Relaxed surfaces of Co2SeSbTe2 (P21/c)

Miller indices refer to the conventional cell with roughly a = 12.9 Å, b = 6.2 Å, c = 6.4 Å, beta = 107.0°. A slab's termination, or an adsorbate's site, needn't be the most stable one. Unless it was free, the lattice is the bulk crystal's, which may come from another functional.

A (100) slab with Cl added as an adsorbate (ClCo8Sb4Se4Te8, net moment 2 μB), relaxed in RPBE with the first 12 atoms held:
25
Lattice="6.2184 0 0 0 6.5114 0 0 0 24.9705" pbc="T T F"
Te 4.019 0.397 5.925
Te 5.308 3.653 5.925
Co 3.168 2.627 6.803
Co 6.159 5.883 6.803
Te 0.859 1.718 7.305
Te 2.25 4.973 7.305
Sb 3.97 2.569 9.169
Sb 5.357 5.825 9.169
Co 0.055 1.643 9.817
Co 3.054 4.899 9.817
Se 2.3 0.712 10.391
Se 0.809 3.967 10.391
Se 5.413 1.58 12.081
Se 3.922 4.853 12.068
Co 6.156 3.91 12.642
Co 3.158 0.651 12.662
Sb 2.243 2.991 13.284
Sb 0.852 6.24 13.371
Te 3.965 0.601 15.121
Te 5.407 3.845 15.107
Co 3.08 2.955 15.622
Co 0.061 6.189 15.777
Te 0.952 1.98 16.544
Te 2.291 5.188 16.522
Cl 5.529 5.878 17.961
